Relaxed structures from a DFT study of interstitial H near the interface of amorphous Al2O3 on amorphous InGaZn4O7

They can include metastable forms and reference structures, such as a clean host or a free molecule. Learned potentials proposed many of the starting structures, and made any amorphous part.

A periodic cell (Al52Ga11HIn11O155Zn44, charge +1), relaxed in r2SCAN:
274
Lattice="11 0 0 0 11 0 0 0 25.5228" pbc="T T T"
O 2.169 0.317 0.02
Al 3.605 1.354 0.042
Zn 3.538 4.395 0.039
O 5.5 3.914 0.144
Zn 0.533 1.317 0.18
O 8.555 7.74 0.162
Al 10.666 4.581 0.344
Zn 2.276 6.944 0.336
Ga 6.655 0.488 0.449
Zn 10.524 7.91 0.419
Zn 5.089 8.597 0.375
In 7.547 5.814 0.632
O 7.001 9.718 0.574
O 3.209 8.827 0.784
Zn 8.614 2.291 1.408
O 2.971 5.6 1.458
O 5.997 7.166 1.463
O 3.936 1.911 1.696
O 10.418 1.539 1.84
O 7.745 3.995 2.034
O 6.852 1.349 2.063
O 10.814 4.482 2.142
O 0.855 7.634 2.104
In 7.773 8.444 2.093
In 5.701 3.203 2.185
Zn 4.447 6.478 2.423
Zn 1.304 5.732 2.56
O 8.713 6.612 2.589
Zn 2.366 8.898 2.599
Zn 10.783 10.892 2.82
O 9.547 9.385 2.958
Ga 3.018 1.057 3.076
O 1.752 10.692 3.083
Zn 0.273 2.791 3.159
O 4.764 4.778 3.362
Zn 10.455 7.666 3.533
In 8.91 4.81 3.633
O 3.798 7.919 3.643
O 6.946 9.521 3.646
Zn 6.474 0.461 3.757
O 2.102 2.515 3.814
O 4.489 0.529 4.016
O 6.018 2.608 4.329
H 5.237 2.022 4.449
O 1.821 5.561 4.478
Zn 5.392 8.72 4.502
Ga 8.714 9.993 4.615
O 10.152 3.355 4.72
O 10.32 0.164 4.8
In 3.2 3.992 4.769
Zn 5.732 5.601 4.839
O 0.847 8.372 4.889
O 9.895 6.296 5.072
Zn 2.556 7.392 5.097
O 7.733 0.407 5.343
O 7.57 4.967 5.314
Zn 0.987 10.286 5.296
O 6.299 7.255 5.585
In 0.273 4.822 5.798
O 8.861 8.618 5.813
Zn 4.24 0.321 5.895
Zn 9.458 1.567 5.931
Ga 8.092 6.826 5.939
O 4.644 4.514 6.125
O 5.221 9.696 6.151
O 2.392 0.164 6.282
In 6.549 3.237 6.305
O 1.811 3.605 6.646
In 10.676 7.909 6.646
O 3.234 7.774 6.859
Zn 6.731 10.796 6.919
O 5.435 1.439 7.019
Zn 1.56 1.655 7.064
O 8.239 2.4 7.228
Zn 5.318 8.184 7.324
O 0.557 6.144 7.462
O 0.656 9.485 7.5
O 10.738 1.502 7.596
Zn 2.646 9.55 7.598
O 8.73 6.891 7.753
Zn 4.7 5.098 7.998
Zn 2.344 6.769 8.226
O 6.273 4.037 8.278
Ga 1.989 3.846 8.529
O 6.774 9.621 8.457
Zn 4.282 1.189 8.583
Zn 9.748 2.861 8.596
O 5.582 6.752 8.551
Zn 0.008 10.877 8.668
O 2.6 2.131 8.863
Zn 7.038 2.344 8.876
Zn 7.311 5.638 8.912
O 3.86 10.299 8.919
Zn 10.246 5.716 8.993
O 3.122 5.14 9.124
In 8.37 8.515 9.203
O 0.415 3.994 9.431
O 8.803 4.466 9.364
O 9.514 10.165 9.736
O 2.312 7.798 9.803
O 5.702 1.39 9.956
O 8.601 2.049 10.122
Zn 5.717 10.23 10.103
O 10.406 7.181 10.245
O 1.18 10.992 10.247
O 7.522 7.074 10.444
Zn 5.516 7.274 10.414
In 2.859 9.628 10.726
Ga 8.565 0.385 10.884
In 2.152 1.718 10.975
Ga 1.062 7.298 11.034
Ga 8.437 3.692 11.144
O 6.608 3.917 11.348
Zn 3.462 5.119 11.255
O 4.767 8.844 11.254
Ga 5.409 2.49 11.401
Zn 0.423 4.413 11.402
Zn 10.806 10.021 11.434
O 7.181 10.363 11.383
O 3.703 3.199 11.476
O 3.497 0.339 11.817
O 9.62 4.962 11.849
Zn 8.973 6.958 11.769
O 1.701 5.806 12.02
O 4.937 6.147 11.958
O 1.202 8.831 12.043
O 9.791 0.436 12.236
O 0.733 2.674 12.165
O 9.408 8.662 12.651
Zn 6.468 5.312 12.783
O 8.455 2.657 12.89
Zn 4.744 7.852 13.002
O 5.64 1.642 13.128
Zn 7.75 9.579 13.052
Ga 10.191 2.013 13.162
Al 4.132 0.545 13.423
O 8.001 6.245 13.611
Zn 0.015 8.598 13.699
Zn 9.668 5.298 13.809
O 3.008 7.546 13.87
Al 2.001 6.09 14.026
Ga 7.112 2.435 14.121
Zn 4.317 3.277 14.083
O 6.344 8.33 14.111
Zn 1.587 2.696 14.15
O 2.724 4.444 14.209
O 0.214 6.68 14.216
O 3.207 1.676 14.298
O 6.185 4.086 14.337
O 4.231 9.991 14.329
O 0.223 1.264 14.432
O 10.516 3.731 14.388
O 7.206 10.652 14.609
O 1.241 9.634 14.834
Al 2.861 8.93 14.941
Al 7.574 7.321 14.979
Al 5.787 9.773 15.26
Al 0.371 0.006 15.563
O 7.8 1.902 15.763
O 9.059 7.825 15.836
Al 8.132 0.194 15.976
O 4.341 5.709 16.001
O 1.809 6.018 15.972
Al 0.171 6.722 16.048
O 9.714 10.426 15.951
Al 10.749 3.773 16.11
Al 2.951 4.455 16.14
Al 5.89 4.787 16.063
O 4.585 3.262 16.157
O 6.827 6.379 16.24
O 1.489 3.266 16.252
O 5.318 0.167 16.552
O 10.092 5.42 16.576
O 3.19 8.423 16.587
O 6.376 8.909 16.701
O 7.385 4.158 16.985
Al 9.731 8.973 16.97
O 0.901 0.534 17.074
Al 4.827 1.792 17.101
O 0.332 8.2 17.067
O 9.845 2.86 17.245
Al 3.513 6.507 17.406
Al 1.607 2.006 17.527
Al 7.95 2.535 17.531
Al 8.532 5.383 17.531
O 7.732 0.034 17.723
Al 6.419 7.47 17.803
Al 1.924 8.662 17.826
O 3.276 1.547 17.935
O 3.058 4.742 17.924
Al 6.075 10.257 17.976
O 6.154 2.336 18.204
O 5.023 6.56 18.434
O 7.78 6.614 18.574
O 2.42 7.208 18.626
O 9.468 9.437 18.668
O 2.216 10.041 18.841
O 1.085 2.948 18.924
O 8.771 1.913 19.108
Al 10.187 3.082 19.101
O 9.166 4.585 19.085
O 5.973 8.831 19.079
Al 8.931 0.149 19.24
Al 3.317 0.356 19.247
O 5.076 0.139 19.322
Al 2.496 4.191 19.474
Al 5.733 3.1 19.718
O 3.931 3.111 20.1
O 6.447 4.694 20.056
O 1.126 5.302 20.068
Al 8.181 5.628 20.148
Al 5.182 5.932 20.078
O 0.721 8.415 20.146
Al 9.995 8.506 20.06
O 10.668 0.257 20.261
Al 2.012 6.968 20.331
Al 1.176 10.148 20.416
O 9.343 6.991 20.471
O 3.559 5.586 20.638
Al 5.025 8.65 20.566
O 7.743 10.806 20.558
Al 6.09 0.345 20.847
O 2.435 0.436 20.79
O 10.518 3.039 20.946
O 3.296 8.346 20.982
O 5.894 2.068 21.149
O 5.839 7.163 21.188
Al 0.559 4.37 21.421
O 9.517 9.189 21.648
Al 10.732 1.435 21.663
O 5.288 9.99 21.663
Al 4.242 2.631 21.84
O 8.361 5.553 22.025
O 2.171 3.766 22.053
O 1.817 6.645 22.145
Al 9.022 7.3 22.189
Al 8.392 10.482 22.227
O 0.949 10.065 22.361
O 9.223 1.127 22.514
Al 3.271 5.341 22.504
Al 2.338 0.322 22.578
Al 2.957 8.077 22.749
O 3.947 1.152 22.777
O 4.697 4.088 22.805
O 1.049 1.613 22.946
O 6.828 0.319 23.017
O 10.782 4.814 22.971
O 7.62 7.945 22.995
Al 5.958 7.228 23.07
O 4.194 6.835 23.167
Al 8.951 4.58 23.33
O 10.421 7.496 23.293
O 7.54 3.386 23.387
Al 10.608 9.316 23.369
Al 5.054 10.572 23.384
Al 7.891 1.669 23.531
O 3.247 9.852 23.499
Al 0.804 6.358 23.661
Al 1.624 3.263 23.772
O 8.957 9.947 23.899
Al 6.028 4.229 23.971
O 2.268 5.1 24.099
O 5.744 8.865 24.099
O 6.521 5.891 24.2
O 1.923 7.872 24.233
Al 7.692 8.884 24.542
O 3.005 2.739 24.756
Al 2.116 9.573 25.017
O 5.032 0.416 25.087
O 0.381 3.157 25.118
O 9.063 4.736 25.115
O 0.29 9.555 25.09
O 8.033 1.483 25.258
O 0.34 6.147 25.444

A periodic cell (Al52Ga11HIn11O155Zn44, charge +1), relaxed in r2SCAN:
274
Lattice="11 0 0 0 11 0 0 0 25.5228" pbc="T T T"
O 2.177 0.314 0.042
Zn 3.573 4.399 0.028
Zn 0.55 1.333 0.15
Al 3.614 1.352 0.066
O 8.55 7.75 0.148
O 5.522 3.897 0.171
Al 10.679 4.582 0.35
Zn 2.249 6.954 0.362
Zn 10.509 7.904 0.408
Zn 5.095 8.627 0.377
Ga 6.629 0.499 0.542
In 7.549 5.813 0.64
O 6.999 9.731 0.577
O 3.217 8.832 0.791
Zn 8.614 2.305 1.429
O 2.99 5.59 1.437
O 6.011 7.188 1.45
O 3.961 1.874 1.731
O 10.432 1.568 1.812
O 7.76 3.979 2.071
O 10.859 4.465 2.15
O 0.903 7.595 2.109
In 7.776 8.449 2.083
O 6.843 1.361 2.165
In 5.707 3.184 2.261
Zn 4.455 6.485 2.368
O 8.722 6.606 2.541
Zn 1.372 5.694 2.592
Zn 2.401 8.88 2.614
Zn 10.715 10.88 2.692
O 9.571 9.352 2.912
Ga 3.045 0.96 3.064
O 1.675 10.661 3.05
Zn 0.336 2.748 3.174
O 4.846 4.812 3.308
Zn 10.503 7.676 3.519
In 9.017 4.825 3.579
O 3.821 7.879 3.64
O 6.982 9.607 3.601
O 4.373 0 3.874
Zn 6.265 0.636 3.924
O 2.159 2.412 3.855
Zn 5.407 8.798 4.386
O 1.964 5.457 4.464
Ga 8.66 10.032 4.547
O 5.551 2.522 4.56
O 10.26 0.191 4.718
O 10.203 3.352 4.714
In 3.422 3.831 4.729
Zn 5.738 5.731 4.749
O 0.915 8.368 4.894
O 9.985 6.301 5.025
Zn 0.972 10.311 5.05
Zn 2.605 7.304 5.092
O 7.622 5.059 5.202
O 7.683 0.432 5.364
O 6.351 7.324 5.522
O 8.912 8.645 5.736
In 0.388 4.8 5.751
Zn 4.013 10.937 5.762
Zn 9.443 1.558 5.909
Ga 8.136 6.884 5.87
H 5.112 1.798 6.042
O 4.672 4.718 6.093
In 6.654 3.437 6.167
O 5.273 9.616 6.154
O 2.231 0.056 6.301
O 1.865 3.546 6.649
In 10.711 7.899 6.606
O 5.175 1.302 6.902
O 3.21 7.749 6.871
Zn 6.745 10.704 6.888
Zn 1.515 1.635 7.036
O 8.202 2.439 7.16
Zn 5.249 8.064 7.238
O 0.574 6.106 7.435
O 10.689 1.469 7.586
O 8.743 6.91 7.697
Zn 2.518 9.473 7.676
O 0.586 9.316 7.751
Zn 4.678 5.092 7.991
O 6.267 4.031 8.178
Zn 2.32 6.736 8.246
Ga 1.976 3.815 8.524
O 5.594 6.738 8.544
O 6.829 9.697 8.496
Zn 4.167 1.122 8.601
Zn 9.74 2.864 8.577
Zn 10.98 10.873 8.693
Zn 7.031 2.372 8.818
O 2.529 2.089 8.876
Zn 7.31 5.656 8.868
O 3.826 10.238 8.896
Zn 10.248 5.714 8.956
O 3.118 5.101 9.125
In 8.412 8.517 9.156
O 8.783 4.477 9.325
O 0.392 3.984 9.414
O 2.369 7.735 9.846
O 9.488 10.175 9.781
O 5.662 1.416 9.855
O 8.575 2.059 10.086
Zn 5.733 10.229 10.104
O 10.408 7.16 10.234
O 1.176 10.977 10.266
O 7.531 7.102 10.407
Zn 5.525 7.285 10.403
In 2.857 9.606 10.737
Ga 8.544 0.41 10.897
In 2.13 1.705 11.001
Ga 1.058 7.285 11.033
Ga 8.418 3.696 11.117
O 6.587 3.911 11.306
Zn 3.456 5.115 11.25
O 4.782 8.849 11.253
Ga 5.394 2.473 11.356
Zn 0.407 4.413 11.385
Zn 10.787 10.02 11.443
O 7.117 10.482 11.449
O 3.692 3.189 11.455
Zn 8.961 6.966 11.749
O 3.518 0.334 11.792
O 9.601 4.96 11.827
O 4.938 6.147 11.942
O 1.69 5.791 12.024
O 1.187 8.819 12.037
O 9.79 0.459 12.231
O 0.722 2.687 12.172
O 9.388 8.671 12.642
Zn 6.46 5.298 12.768
O 8.439 2.664 12.869
Zn 4.745 7.845 12.999
Zn 7.731 9.593 13.047
O 5.631 1.655 13.102
Ga 10.178 2.03 13.169
Al 4.14 0.541 13.406
O 7.991 6.248 13.593
Zn 10.996 8.595 13.696
Zn 9.657 5.3 13.791
O 3.003 7.544 13.861
Al 1.994 6.086 14.018
Ga 7.105 2.432 14.108
Zn 4.314 3.27 14.072
O 6.341 8.334 14.109
Zn 1.584 2.696 14.153
O 2.724 4.441 14.205
O 0.203 6.679 14.207
O 3.2 1.669 14.27
O 6.183 4.086 14.33
O 4.227 9.992 14.323
O 0.214 1.271 14.434
O 10.493 3.734 14.387
O 7.194 10.66 14.613
O 1.232 9.633 14.823
Al 2.853 8.929 14.934
Al 7.572 7.321 14.97
Al 5.779 9.774 15.264
Al 0.366 0.006 15.557
O 7.798 1.907 15.755
O 9.059 7.828 15.826
O 9.708 10.428 15.95
Al 8.127 0.199 15.976
O 4.338 5.709 16.001
O 1.801 6.015 15.961
Al 0.164 6.724 16.042
O 4.58 3.258 16.147
Al 10.742 3.775 16.108
Al 2.948 4.457 16.135
Al 5.89 4.79 16.058
O 1.484 3.265 16.247
O 6.822 6.383 16.231
O 5.31 0.167 16.555
O 10.091 5.421 16.578
O 3.183 8.424 16.581
O 6.375 8.912 16.703
O 7.384 4.162 16.985
Al 9.727 8.974 16.968
O 0.904 0.532 17.066
Al 4.824 1.795 17.102
O 0.329 8.201 17.065
O 9.842 2.863 17.246
Al 3.515 6.507 17.409
Al 1.604 2.005 17.525
Al 7.948 2.537 17.529
Al 8.536 5.379 17.537
O 7.729 0.041 17.724
Al 6.421 7.471 17.801
Al 1.921 8.665 17.826
O 3.274 1.55 17.938
O 3.054 4.744 17.921
Al 6.074 10.259 17.979
O 6.152 2.341 18.202
O 5.026 6.56 18.433
O 7.782 6.615 18.571
O 2.422 7.212 18.627
O 9.467 9.44 18.669
O 2.214 10.044 18.844
O 1.083 2.95 18.921
O 8.77 1.917 19.109
Al 10.188 3.082 19.106
O 9.168 4.587 19.091
O 5.974 8.833 19.081
Al 8.932 0.154 19.243
Al 3.318 0.358 19.25
O 5.077 0.143 19.325
Al 2.497 4.191 19.473
Al 5.734 3.104 19.719
O 3.932 3.116 20.101
O 6.45 4.697 20.058
O 1.131 5.302 20.073
Al 5.187 5.937 20.08
Al 9.994 8.511 20.064
Al 8.181 5.629 20.154
O 0.721 8.416 20.15
O 10.667 0.261 20.271
Al 2.017 6.971 20.335
Al 1.177 10.15 20.422
O 9.336 6.997 20.476
O 3.564 5.589 20.641
Al 5.03 8.655 20.573
O 7.747 10.815 20.563
O 2.439 0.437 20.795
Al 6.093 0.351 20.853
O 10.525 3.037 20.951
O 3.3 8.35 20.987
O 5.895 2.073 21.15
O 5.845 7.166 21.191
Al 0.565 4.37 21.427
Al 10.735 1.437 21.678
O 9.519 9.195 21.652
O 5.291 9.997 21.669
Al 4.246 2.636 21.844
O 8.364 5.549 22.034
O 2.18 3.763 22.056
O 1.824 6.648 22.148
Al 9.023 7.299 22.197
Al 8.398 10.492 22.231
O 0.953 10.068 22.367
O 9.229 1.135 22.541
Al 3.279 5.344 22.508
Al 2.348 0.322 22.584
O 3.954 1.157 22.786
O 4.704 4.085 22.82
Al 2.964 8.079 22.757
O 6.833 0.322 23.023
O 1.058 1.612 22.96
O 10.785 4.82 22.973
O 7.622 7.948 22.998
Al 5.964 7.225 23.077
O 4.201 6.836 23.17
Al 8.956 4.576 23.34
O 10.426 7.5 23.295
O 7.551 3.376 23.411
Al 10.611 9.319 23.372
Al 5.066 10.58 23.395
O 3.251 9.857 23.508
Al 7.894 1.656 23.575
Al 0.811 6.36 23.662
Al 1.643 3.27 23.779
O 8.963 9.955 23.903
Al 6.037 4.217 23.992
O 2.277 5.097 24.1
O 5.748 8.871 24.099
O 6.523 5.884 24.207
O 1.929 7.873 24.24
Al 7.688 8.9 24.541
O 3.008 2.735 24.782
Al 2.122 9.573 25.026
O 5.04 0.419 25.108
O 0.387 3.168 25.107
O 9.07 4.731 25.131
O 0.293 9.553 25.1
O 8 1.476 25.308
O 0.339 6.151 25.442

A periodic cell (Al52Ga11HIn11O155Zn44, charge -1), relaxed in r2SCAN:
274
Lattice="11 0 0 0 11 0 0 0 25.5228" pbc="T T T"
Al 3.622 1.353 0.037
O 5.507 3.884 0.148
Zn 3.563 4.393 0.059
O 8.556 7.749 0.143
Zn 0.557 1.346 0.179
Al 10.669 4.578 0.338
Zn 2.226 6.971 0.383
Zn 5.089 8.625 0.374
Ga 6.638 0.494 0.508
Zn 10.503 7.901 0.457
O 7.001 9.722 0.559
In 7.552 5.805 0.656
O 3.208 8.849 0.77
Zn 8.607 2.292 1.419
O 2.985 5.606 1.441
O 5.996 7.197 1.425
O 3.967 1.863 1.695
O 10.42 1.549 1.783
O 7.753 3.991 2.022
O 6.88 1.344 2.107
O 10.848 4.461 2.124
O 0.891 7.607 2.081
In 7.746 8.442 2.105
In 5.723 3.195 2.284
Zn 4.456 6.517 2.403
O 8.692 6.588 2.517
Zn 1.341 5.684 2.59
Zn 2.406 8.885 2.616
Zn 10.732 10.88 2.701
O 9.574 9.333 2.914
O 1.699 10.669 3.003
Ga 3.07 0.968 3.054
Zn 0.299 2.756 3.173
O 4.835 4.86 3.334
Zn 10.517 7.664 3.526
In 8.94 4.822 3.611
O 6.992 9.615 3.633
O 3.818 7.927 3.652
O 2.138 2.409 3.816
O 4.412 0.006 3.859
Zn 6.341 0.655 3.894
O 5.722 2.526 4.37
O 1.895 5.51 4.475
Zn 5.332 8.945 4.454
Ga 8.715 10.034 4.54
O 10.313 0.186 4.711
O 10.146 3.347 4.705
In 3.34 3.903 4.664
Zn 5.707 5.754 4.836
O 0.917 8.416 4.879
O 9.918 6.391 5.04
Zn 1.072 10.364 5.033
Zn 2.591 7.329 5.098
O 7.571 5.077 5.254
O 7.74 0.43 5.385
O 6.314 7.398 5.57
Zn 4.23 0.365 5.752
In 0.325 4.815 5.794
Zn 9.466 1.598 5.883
Ga 8.112 6.909 5.907
O 8.842 8.749 5.885
In 6.601 3.317 6.122
O 4.646 4.62 6.098
O 2.368 0.122 6.246
O 5.279 9.824 6.236
In 10.724 7.976 6.604
O 1.877 3.554 6.661
H 4.318 2.609 6.872
O 3.266 7.776 6.86
Zn 7.05 10.423 6.852
Zn 1.519 1.641 6.996
O 4.853 1.803 6.973
O 8.182 2.405 7.178
Zn 5.271 8.158 7.256
O 0.59 6.185 7.447
Zn 2.638 9.558 7.54
O 10.707 1.47 7.587
O 8.725 6.871 7.731
O 0.696 9.361 7.735
Zn 4.693 5.126 7.972
O 6.284 4.057 8.166
Zn 2.341 6.787 8.242
Zn 9.732 2.879 8.539
Ga 1.982 3.825 8.528
O 5.584 6.769 8.543
O 6.885 9.589 8.527
Zn 4.17 1.092 8.698
Zn 0.025 10.877 8.687
Zn 7.034 2.401 8.822
Zn 7.315 5.654 8.827
Zn 10.26 5.716 8.917
O 3.881 10.214 8.925
O 2.538 2.11 8.951
O 3.135 5.107 9.142
In 8.496 8.45 9.22
O 8.796 4.479 9.347
O 0.405 4.011 9.431
O 9.529 10.169 9.796
O 5.703 1.412 9.891
O 2.401 7.696 9.9
O 8.598 2.058 10.1
Zn 5.765 10.188 10.093
O 10.396 7.164 10.239
O 1.198 10.976 10.293
Zn 5.529 7.274 10.401
O 7.526 7.066 10.457
In 2.866 9.595 10.725
Ga 8.562 0.404 10.883
In 2.142 1.715 11.029
Ga 1.051 7.273 11.041
Ga 8.442 3.703 11.106
Zn 3.459 5.128 11.2
O 6.612 3.902 11.333
O 4.793 8.842 11.272
Ga 5.426 2.467 11.376
Zn 0.418 4.41 11.377
Zn 10.814 10.035 11.444
O 7.136 10.472 11.446
O 3.735 3.204 11.584
O 3.519 0.325 11.811
Zn 8.961 6.939 11.773
O 9.619 4.957 11.856
O 4.933 6.136 11.955
O 1.689 5.789 12.058
O 1.178 8.806 12.055
O 0.722 2.685 12.199
O 9.778 0.435 12.26
O 9.377 8.636 12.683
Zn 6.471 5.303 12.754
O 8.452 2.67 12.893
Zn 4.742 7.832 12.992
Zn 7.737 9.589 13.041
O 5.647 1.632 13.126
Ga 10.178 2.016 13.171
Al 4.142 0.542 13.418
O 7.99 6.225 13.626
Zn 0.001 8.586 13.699
Zn 9.665 5.293 13.807
O 3.008 7.54 13.879
Zn 4.292 3.292 13.973
Al 1.997 6.082 14.008
Ga 7.105 2.436 14.11
O 6.33 8.322 14.121
Zn 1.58 2.692 14.16
O 2.709 4.441 14.231
O 0.218 6.675 14.247
O 3.203 1.671 14.285
O 6.171 4.082 14.322
O 4.225 9.994 14.337
O 10.509 3.738 14.409
O 0.206 1.273 14.454
O 7.199 10.638 14.622
O 1.234 9.633 14.833
Al 2.855 8.931 14.937
Al 7.564 7.316 14.975
Al 5.778 9.762 15.262
Al 0.367 0.002 15.565
O 7.797 1.897 15.759
O 9.03 7.829 15.853
Al 8.127 0.19 15.975
Al 5.886 4.775 16.041
O 4.346 5.702 16.001
O 1.834 6.021 16.003
O 9.711 10.425 15.956
O 4.577 3.253 16.133
Al 10.752 3.776 16.123
Al 2.972 4.431 16.136
Al 0.198 6.711 16.07
O 6.824 6.372 16.244
O 1.488 3.259 16.263
O 5.311 0.164 16.558
O 10.102 5.424 16.6
O 3.182 8.431 16.586
O 6.354 8.905 16.708
O 7.388 4.155 16.968
Al 9.725 8.969 16.968
O 0.903 0.525 17.078
Al 4.821 1.793 17.085
O 0.329 8.201 17.07
O 9.845 2.856 17.248
Al 3.489 6.494 17.39
Al 1.606 1.998 17.534
Al 7.949 2.535 17.522
Al 8.518 5.392 17.523
O 7.729 0.027 17.721
Al 6.403 7.467 17.8
Al 1.923 8.667 17.83
O 3.277 1.542 17.936
O 3.067 4.723 17.927
Al 6.07 10.258 17.983
O 6.15 2.338 18.188
O 5.003 6.566 18.429
O 7.764 6.613 18.576
O 2.408 7.202 18.618
O 9.47 9.437 18.665
O 2.225 10.043 18.845
O 1.081 2.942 18.927
O 8.763 1.912 19.102
Al 10.18 3.081 19.102
O 9.151 4.583 19.078
O 5.972 8.829 19.081
Al 8.93 0.148 19.237
O 5.086 0.145 19.335
Al 3.328 0.358 19.257
Al 2.5 4.188 19.483
Al 5.729 3.093 19.706
O 6.439 4.689 20.038
O 3.931 3.098 20.097
O 1.12 5.302 20.058
Al 8.173 5.628 20.145
Al 5.177 5.928 20.067
O 0.724 8.42 20.138
Al 9.998 8.505 20.055
O 10.669 0.265 20.254
Al 2.014 6.965 20.328
Al 1.175 10.153 20.422
O 9.347 6.987 20.458
O 7.747 10.802 20.548
O 3.555 5.575 20.626
Al 5.028 8.641 20.567
O 2.438 0.432 20.793
Al 6.102 0.345 20.881
O 10.512 3.042 20.94
O 3.299 8.334 20.972
O 5.905 2.075 21.14
O 5.845 7.152 21.177
Al 0.554 4.375 21.417
O 9.515 9.19 21.631
Al 10.735 1.44 21.665
O 5.284 9.978 21.66
Al 4.257 2.629 21.84
O 2.17 3.769 22.032
O 8.352 5.553 22.012
O 1.821 6.644 22.134
Al 9.024 7.299 22.181
Al 8.402 10.483 22.218
O 0.94 10.074 22.359
O 9.224 1.131 22.511
Al 3.274 5.335 22.504
Al 2.342 0.323 22.588
Al 2.964 8.068 22.748
O 3.958 1.148 22.763
O 4.704 4.086 22.797
O 1.06 1.623 22.926
O 10.769 4.833 22.947
O 6.826 0.324 22.968
O 7.623 7.948 22.983
O 4.203 6.827 23.147
Al 5.967 7.217 23.072
Al 8.94 4.585 23.328
O 10.43 7.499 23.266
O 7.539 3.38 23.375
Al 10.611 9.311 23.381
Al 5.059 10.554 23.387
Al 7.886 1.662 23.539
O 3.249 9.841 23.477
Al 0.809 6.359 23.659
Al 1.646 3.272 23.768
O 8.958 9.95 23.885
Al 6.027 4.218 23.99
O 2.271 5.092 24.082
O 5.744 8.861 24.083
O 6.53 5.88 24.188
O 1.934 7.862 24.227
Al 7.695 8.886 24.544
O 3.023 2.742 24.75
Al 2.115 9.569 25.009
O 5.043 0.407 25.072
O 0.39 3.172 25.081
O 9.068 4.735 25.102
O 0.291 9.535 25.089
O 8.002 1.472 25.258
O 0.329 6.149 25.423
O 2.175 0.327 25.468
